Relaxed surfaces of BGa2Fe4 (I4/mcm)

Miller indices refer to the conventional cell with roughly a = 8.8 Å, c = 4.2 Å. A slab's termination, or an adsorbate's site, needn't be the most stable one. Unless it was free, the lattice is the bulk crystal's, which may come from another functional.

A (211) slab (8 B, 32 Fe and 16 Ga atoms, net moment 80.9 μB), relaxed in r2SCAN:
56
Lattice="6.6888 0 0 -1.8558 8.6255 0 0 0 25.7631" pbc="T T F"
Fe 3.091 3 7.369
Fe 1.39 4.847 7.678
Fe 5.707 3.561 7.769
B 1.05 2.861 8.07
Ga 3.769 5.354 8.092
Ga 1.546 7.378 8.154
Ga 4.614 1.294 8.272
Fe 2.086 0.904 8.614
Fe -0.579 5.891 8.702
Ga 4.693 8.063 8.854
B 0.37 4.024 9.403
Fe 0.024 1.841 9.584
Fe 2.458 3.233 9.609
Fe 4.989 3.8 10.034
Fe 1.78 5.571 10.01
Fe 0.077 7.504 10.407
Fe 4.4 6.155 10.553
B -0.258 5.334 10.763
Ga 2.079 1.352 11.135
Ga 2.427 7.789 11.114
Fe 0.699 3.5 11.484
Fe 4.782 8.491 11.51
Ga 5.248 2.022 11.726
Ga 3.081 4.249 11.812
B -0.908 6.656 12.148
Fe 1.107 5.849 12.378
Fe 5.429 4.535 12.506
Fe 0.464 8.197 12.837
Fe 3.751 6.442 12.926
Fe 0.642 1.479 13.257
Fe 4.963 0.164 13.385
B -1.567 7.983 13.615
Ga 2.99 1.765 13.952
Ga 0.822 3.992 14.037
Fe 5.371 2.513 14.28
Fe -0.567 6.148 14.253
Ga 3.991 4.661 14.628
Ga 1.788 6.85 14.649
B 6.329 0.679 15
Fe -0.186 8.484 15.21
Fe 4.137 7.134 15.357
Fe 1.081 2.214 15.73
Fe 4.29 0.442 15.753
Fe 3.612 2.78 16.154
Fe -0.643 4.172 16.179
B 5.7 1.989 16.36
Ga -0.479 6.575 16.909
Fe 6.649 0.123 17.061
Fe 3.984 5.109 17.149
Ga 1.456 4.72 17.491
Ga 2.669 7.261 17.609
Ga 2.301 0.659 17.671
B 5.02 3.152 17.693
Fe 0.363 2.453 17.994
Fe 4.68 1.167 18.085
Fe 2.979 3.013 18.394

A (001) slab (10 B, 40 Fe and 20 Ga atoms, net moment 100.7 μB), relaxed in r2SCAN:
70
Lattice="9.0114 0 0 0 9.0114 0 0 0 24.3107" pbc="T T F"
B 0 0 7.466
Ga 5.603 1.1 7.973
Ga 1.1 3.408 7.973
Ga 7.912 5.603 7.973
Ga 3.408 7.912 7.973
Fe 1.742 0.843 8.116
Fe 8.168 1.742 8.116
Fe 3.65 2.759 8.117
Fe 6.252 3.65 8.117
Fe 2.759 5.362 8.117
Fe 5.362 6.252 8.117
Fe 0.843 7.269 8.116
Fe 7.269 8.168 8.116
B 4.506 4.506 9.083
B 0 0 9.253
Fe 7.21 0.783 10.122
Ga 3.35 1.159 10.102
Fe 0.783 1.802 10.122
Fe 5.281 2.742 10.11
Ga 7.853 3.35 10.102
Fe 2.742 3.731 10.11
Fe 6.269 5.281 10.11
Ga 1.159 5.661 10.102
Fe 3.731 6.269 10.11
Fe 8.229 7.21 10.122
Ga 5.661 7.853 10.102
Fe 1.802 8.229 10.122
B 0 0 11.148
B 4.506 4.506 11.117
Fe 1.787 0.787 12.155
Ga 5.679 1.191 12.155
Fe 8.224 1.787 12.155
Fe 3.726 2.74 12.155
Ga 1.191 3.332 12.155
Fe 6.272 3.726 12.155
Fe 2.74 5.286 12.155
Ga 7.82 5.679 12.155
Fe 5.286 6.272 12.155
Fe 0.787 7.225 12.155
Ga 3.332 7.82 12.155
Fe 7.225 8.224 12.155
B 0 0 13.163
B 4.506 4.506 13.194
Fe 7.21 0.783 14.189
Ga 3.35 1.159 14.209
Fe 0.783 1.802 14.189
Fe 5.281 2.742 14.2
Ga 7.853 3.35 14.209
Fe 2.742 3.731 14.2
Fe 6.269 5.281 14.2
Ga 1.159 5.661 14.209
Fe 3.731 6.269 14.2
Fe 8.229 7.21 14.189
Ga 5.661 7.853 14.209
Fe 1.802 8.229 14.189
B 0 0 15.057
B 4.506 4.506 15.228
Fe 1.742 0.843 16.195
Fe 8.168 1.742 16.195
Fe 3.65 2.759 16.194
Fe 6.252 3.65 16.194
Fe 2.759 5.362 16.194
Fe 5.362 6.252 16.194
Fe 0.843 7.269 16.195
Fe 7.269 8.168 16.195
Ga 5.603 1.1 16.338
Ga 1.1 3.408 16.338
Ga 7.912 5.603 16.338
Ga 3.408 7.912 16.338
B 0 0 16.845

A (101) slab (6 B, 24 Fe and 12 Ga atoms, net moment 59.9 μB), relaxed in r2SCAN:
42
Lattice="6.6888 0 0 0.6186 6.6602 0 0 0 24.6433" pbc="T T F"
Fe 1.25 3.567 7.28
Ga 5.519 6.554 7.311
Fe 3.595 2.24 7.582
Ga 3.365 4.749 7.843
B 1.537 1.497 7.893
Fe 1.213 6.218 7.903
Fe 6.213 1.928 8.296
Fe 2.955 0.329 8.859
Ga 6.331 4.34 8.988
Fe 1.953 2.87 9.422
B 0.961 0.889 9.587
Fe 5.635 0.08 9.791
Ga 4.285 2.287 10.027
Fe 1.898 5.443 10.086
Fe 6.652 2.373 10.817
Ga 4.262 5.518 10.883
Fe 2.359 1.083 11.25
B 0.334 0.295 11.404
Fe 6.618 5.013 11.551
Ga 2.062 3.49 11.856
Fe 4.988 0.847 12.037
Fe 2.319 5.813 12.607
Ga 5.246 3.171 12.787
Fe 0.689 1.647 13.092
B 6.974 6.365 13.239
Fe 4.949 5.577 13.394
Ga 3.045 1.143 13.761
Fe 0.656 4.287 13.827
Fe 5.409 1.218 14.557
Ga 3.022 4.374 14.617
Fe 1.672 6.58 14.853
B 6.346 5.771 15.056
Fe 5.354 3.79 15.222
Ga 0.976 2.32 15.655
Fe 4.353 6.331 15.785
Fe 1.095 4.732 16.348
Fe 6.095 0.442 16.74
B 5.771 5.163 16.75
Ga 3.943 1.911 16.8
Fe 3.712 4.42 17.062
Ga 1.788 0.106 17.333
Fe 6.058 3.094 17.363

A (001) slab (10 B, 40 Fe and 20 Ga atoms, net moment 100.2 μB), relaxed in r2SCAN with the first 28 atoms held:
70
Lattice="9.0114 0 0 0 9.0114 0 0 0 23.2936" pbc="T T F"
B 0 0 10.121
B 4.506 4.506 10.121
Fe 1.777 0.754 11.138
Ga 5.71 1.205 11.138
Fe 8.258 1.777 11.138
Fe 3.752 2.729 11.138
Ga 1.205 3.301 11.138
Fe 6.282 3.752 11.138
Fe 2.729 5.26 11.138
Ga 7.807 5.71 11.138
Fe 5.26 6.282 11.138
Fe 0.754 7.235 11.138
Ga 3.301 7.807 11.138
Fe 7.235 8.258 11.138
B 0 0 12.155
B 4.506 4.506 12.155
Fe 7.235 0.754 13.172
Ga 3.301 1.205 13.172
Fe 0.754 1.777 13.172
Fe 5.26 2.729 13.172
Ga 7.807 3.301 13.172
Fe 2.729 3.752 13.172
Fe 6.282 5.26 13.172
Ga 1.205 5.71 13.172
Fe 3.752 6.282 13.172
Fe 8.258 7.235 13.172
Ga 5.71 7.807 13.172
Fe 1.777 8.258 13.172
Ga 5.609 1.103 6.93
Ga 1.103 3.403 6.93
Ga 7.908 5.609 6.93
Ga 3.403 7.908 6.93
Fe 1.763 0.844 7.117
Fe 8.168 1.763 7.117
Fe 3.662 2.743 7.117
Fe 6.269 3.662 7.117
Fe 2.743 5.35 7.117
Fe 5.35 6.269 7.117
Fe 0.844 7.248 7.117
Fe 7.248 8.168 7.117
B 0 0 8.079
B 4.506 4.506 8.079
Fe 7.245 0.77 9.089
Ga 3.359 1.147 9.116
Fe 0.77 1.766 9.089
Fe 5.276 2.74 9.089
Ga 7.864 3.359 9.116
Fe 2.74 3.735 9.089
Fe 6.272 5.276 9.089
Ga 1.147 5.653 9.116
Fe 3.735 6.272 9.089
Fe 8.241 7.245 9.089
Ga 5.653 7.864 9.116
Fe 1.766 8.241 9.089
B 0 0 14.075
B 4.506 4.506 14.075
Fe 1.735 0.846 15.193
Fe 8.165 1.735 15.193
Fe 3.66 2.771 15.193
Fe 6.241 3.66 15.193
Fe 2.771 5.352 15.193
Fe 5.352 6.241 15.193
Fe 0.846 7.276 15.193
Fe 7.276 8.165 15.193
Ga 5.598 1.092 15.269
Ga 1.092 3.414 15.269
Ga 7.919 5.598 15.269
Ga 3.414 7.919 15.269
B 0 0 15.861
B 4.506 4.506 15.861
